Relaxed structures: Fm-3m Au(100) on P4/nmm BaHfN2(001)

10 cells of Au(100) on 5 of BaHfN2(001), with [021] along [120]; the film is strained by +0.3% and +0.3% in the plane and −0.5% along its normal. The learned potential PET-MAD placed the film on the substrate, for up to three pairs of terminations. DFT then relaxed up to 6 Å on each side of the interface, with the rest of the substrate held and the rest of the film rigid, and the same atoms of each slab alone.

The interface (Au60Ba30Hf30N60), relaxed in r2SCAN+rVV10:
180
Lattice="4.1228 8.2456 0 -8.2456 4.1228 0 0 0 50.4" pbc="T T F"
Ba 0.004 2.057 7.12
Ba -4.119 6.18 7.12
Ba 0.004 6.18 7.12
Ba -4.119 10.303 7.12
Ba 0.004 10.303 7.12
N -6.191 4.116 7.468
N -2.068 4.116 7.468
N 2.055 4.116 7.468
N -2.068 8.239 7.468
N 2.055 8.239 7.468
Hf -6.185 4.12 9.432
Hf -2.062 4.12 9.432
Hf 2.061 4.12 9.432
Hf -2.062 8.243 9.432
Hf 2.061 8.243 9.432
N -2.06 2.059 10.155
N -4.123 4.122 10.153
N 0 4.122 10.153
N -6.183 6.182 10.155
N -2.06 6.182 10.155
N 2.063 6.182 10.155
N -4.123 8.244 10.153
N 0 8.244 10.153
N 4.123 8.244 10.153
N -2.06 10.305 10.155
Hf -4.122 2.061 10.864
Hf 0.001 2.061 10.864
Hf -4.122 6.184 10.864
Hf 0.001 6.184 10.864
Hf -4.122 10.306 10.864
N -4.123 2.061 12.843
N 0 2.061 12.843
N -4.123 6.184 12.843
N 0 6.184 12.843
N -4.123 10.307 12.843
Ba -6.184 4.123 13.06
Ba -2.061 4.123 13.06
Ba 2.061 4.123 13.06
Ba -2.061 8.246 13.06
Ba 2.061 8.246 13.06
Ba -4.123 2.061 15.592
Ba 0 2.061 15.592
Ba -4.123 6.184 15.592
Ba 0 6.184 15.592
Ba -4.123 10.307 15.592
N -6.184 4.123 15.81
N -2.061 4.123 15.81
N 2.061 4.123 15.81
N -2.061 8.246 15.81
N 2.061 8.246 15.81
Hf -6.184 4.123 17.79
Hf -2.061 4.123 17.79
Hf 2.061 4.123 17.79
Hf -2.061 8.246 17.79
Hf 2.061 8.246 17.79
N 0 0 18.504
N -2.061 2.061 18.504
N -4.123 4.123 18.504
N 0 4.123 18.504
N -6.184 6.184 18.504
N -2.061 6.184 18.504
N 2.061 6.184 18.504
N -4.123 8.246 18.504
N 0 8.246 18.504
N -2.061 10.307 18.504
Hf -4.123 2.061 19.219
Hf 0 2.061 19.219
Hf -4.123 6.184 19.219
Hf 0 6.184 19.219
Hf -4.123 10.307 19.219
N -4.123 2.061 21.199
N 0 2.061 21.199
N -4.123 6.184 21.199
N 0 6.184 21.199
N -4.123 10.307 21.199
Ba -6.184 4.123 21.416
Ba -2.061 4.123 21.416
Ba 2.061 4.123 21.416
Ba -2.061 8.246 21.416
Ba 2.061 8.246 21.416
Ba -4.123 2.061 23.948
Ba 0 2.061 23.948
Ba -4.123 6.184 23.948
Ba 0 6.184 23.948
Ba -4.123 10.307 23.948
N -6.184 4.123 24.165
N -2.061 4.123 24.165
N 2.061 4.123 24.165
N -2.061 8.246 24.165
N 2.061 8.246 24.165
Hf 2.061 4.124 26.145
Hf -6.179 4.118 26.151
Hf -2.067 4.119 26.151
Hf -2.056 8.252 26.151
Hf 2.056 8.252 26.151
N 0 0.001 26.819
N -0.008 4.121 26.831
N -6.181 6.178 26.828
N -2.061 6.186 26.819
N 2.057 6.192 26.831
N -4.116 8.251 26.828
N -2.089 2.061 26.891
N -4.122 4.096 26.892
N -0.001 8.273 26.893
N -2.035 10.308 26.893
Hf -0.006 2.063 27.56
Hf -4.124 6.18 27.558
Hf 0 6.192 27.563
Hf -4.118 10.307 27.561
Hf -4.123 2.062 27.672
N 0.008 2.06 29.507
N -4.122 6.197 29.505
N -0.004 6.18 29.511
N -4.132 10.31 29.508
N 0.001 10.304 29.69
Ba -6.225 4.223 29.899
Ba -1.964 4.166 29.902
Ba 2.1 8.15 29.901
Ba -2.161 8.21 29.898
Ba 2.061 4.123 29.955
Au -4.129 2.07 31.841
Au -1.138 1.66 32.715
Au -3.749 4.982 32.727
Au -0.35 7.282 32.694
Au -2.96 10.63 32.706
Au -0.754 4.505 32.911
Au -6.604 5.374 32.915
Au 2.508 6.905 32.896
Au -3.346 7.763 32.899
Au -6.17 8.199 33.095
Au 1.238 8.716 34.646
Au -1.527 9.03 34.641
Au -2.567 3.24 34.667
Au -5.34 3.553 34.662
Au -2.046 6.142 34.868
Au -4.115 12.323 34.868
Au 0.341 2.837 34.973
Au 0.834 5.817 34.962
Au -4.927 6.467 34.971
Au -4.431 9.444 34.961
Au 0.011 10.258 36.845
Au -1.292 1.608 36.906
Au -0.844 4.511 36.935
Au -3.703 4.836 36.907
Au -6.602 5.28 36.935
Au 2.505 6.996 36.934
Au -0.394 7.442 36.903
Au -3.251 7.772 36.934
Au -6.17 8.203 36.943
Au -2.809 10.668 36.905
Au 0.424 2.84 38.977
Au -2.462 3.252 38.977
Au -5.348 3.664 38.977
Au 0.837 5.726 38.977
Au -2.049 6.138 38.977
Au -4.935 6.55 38.977
Au 1.249 8.612 38.977
Au -1.637 9.024 38.977
Au -4.523 9.436 38.977
Au -4.111 12.322 38.977
Au -1.23 1.593 41.034
Au -0.818 4.479 41.034
Au -3.704 4.891 41.034
Au -6.59 5.303 41.034
Au 2.48 6.953 41.034
Au -0.406 7.365 41.034
Au -3.292 7.777 41.034
Au -6.178 8.189 41.034
Au 0.007 10.251 41.034
Au -2.879 10.663 41.034
Au 0.421 2.83 43.06
Au -2.465 3.243 43.06
Au -5.351 3.655 43.06
Au 0.833 5.716 43.06
Au -2.053 6.129 43.06
Au -4.939 6.541 43.06
Au 1.245 8.602 43.06
Au -1.641 9.015 43.06
Au -4.527 9.427 43.06
Au -4.114 12.313 43.06

The strained slab of Fm-3m Au(100) alone (Au60), relaxed in r2SCAN+rVV10:
60
Lattice="4.1228 8.2456 0 -8.2456 4.1228 0 0 0 24" pbc="T T F"
Au -1.219 1.605 6.887
Au -0.808 4.493 6.887
Au -3.693 4.905 6.887
Au -6.578 5.317 6.887
Au 2.491 6.966 6.887
Au -0.395 7.378 6.887
Au -3.281 7.791 6.887
Au -6.167 8.204 6.887
Au 0.018 10.264 6.887
Au -2.868 10.676 6.887
Au 0.426 2.843 8.897
Au -2.459 3.255 8.898
Au -5.345 3.668 8.898
Au 0.839 5.729 8.898
Au -2.047 6.142 8.899
Au -4.933 6.554 8.898
Au 1.251 8.615 8.898
Au -1.635 9.027 8.899
Au -4.52 9.439 8.898
Au -4.108 12.325 8.898
Au -1.226 1.606 10.963
Au -0.815 4.492 10.964
Au -3.701 4.905 10.963
Au -6.586 5.317 10.963
Au 2.484 6.966 10.963
Au -0.401 7.378 10.964
Au -3.288 7.791 10.964
Au -6.174 8.203 10.964
Au 0.01 10.265 10.964
Au -2.876 10.677 10.964
Au 0.42 2.842 13.025
Au -2.466 3.254 13.025
Au -5.352 3.667 13.025
Au 0.832 5.728 13.025
Au -2.054 6.14 13.025
Au -4.94 6.553 13.025
Au 1.244 8.614 13.025
Au -1.642 9.026 13.025
Au -4.528 9.439 13.025
Au -4.115 12.325 13.025
Au -1.235 1.595 15.082
Au -0.823 4.481 15.082
Au -3.708 4.894 15.082
Au -6.595 5.306 15.082
Au 2.476 6.955 15.082
Au -0.41 7.367 15.082
Au -3.296 7.779 15.082
Au -6.182 8.192 15.082
Au 0.002 10.253 15.082
Au -2.884 10.665 15.082
Au 0.416 2.833 17.108
Au -2.47 3.245 17.108
Au -5.356 3.657 17.108
Au 0.828 5.719 17.108
Au -2.057 6.131 17.108
Au -4.944 6.543 17.108
Au 1.241 8.605 17.108
Au -1.645 9.017 17.108
Au -4.531 9.429 17.108
Au -4.119 12.315 17.108
